Relaxed surfaces of Al6C3N2 (R-3m)

Miller indices refer to the conventional cell with roughly a = 3.2 Å, c = 40.0 Å. A slab's termination, or an adsorbate's site, needn't be the most stable one. Unless it was free, the lattice is the bulk crystal's, which may come from another functional.

A (0001) slab with H added as an adsorbate (Al18C9HN6, net moment 0.8 μB), relaxed in RPBE with the first 21 atoms held:
34
Lattice="0 5.7101 0 -4.9451 2.8551 0 0 0 25.6517" pbc="T T F"
Al 0 0 5.79
Al -1.648 2.855 5.79
Al -3.297 5.71 5.79
C -3.297 1.903 6.049
C 0 1.903 6.049
C -1.648 4.758 6.049
Al -3.297 1.903 8.019
Al 0 1.903 8.019
Al -1.648 4.758 8.019
N 0 0 8.733
N -1.648 2.855 8.733
N -3.297 5.71 8.733
Al 0 0 10.573
Al -1.648 2.855 10.573
Al -3.297 5.71 10.573
C -3.297 1.903 11.576
C 0 1.903 11.576
C -1.648 4.758 11.576
Al -1.648 0.952 12.578
Al -3.297 3.807 12.578
Al 0 3.807 12.578
N -3.287 3.824 14.489
N -0.01 3.824 14.488
N -1.648 6.629 14.49
Al -3.281 1.91 15.059
Al -0.016 1.911 15.059
Al -1.648 4.748 15.05
C -3.285 1.951 17.062
C -0.014 1.952 17.063
Al -3.373 3.821 17.229
C -1.65 4.806 17.188
Al -4.871 6.677 17.233
Al -1.649 1.055 17.321
H -1.656 4.502 18.272
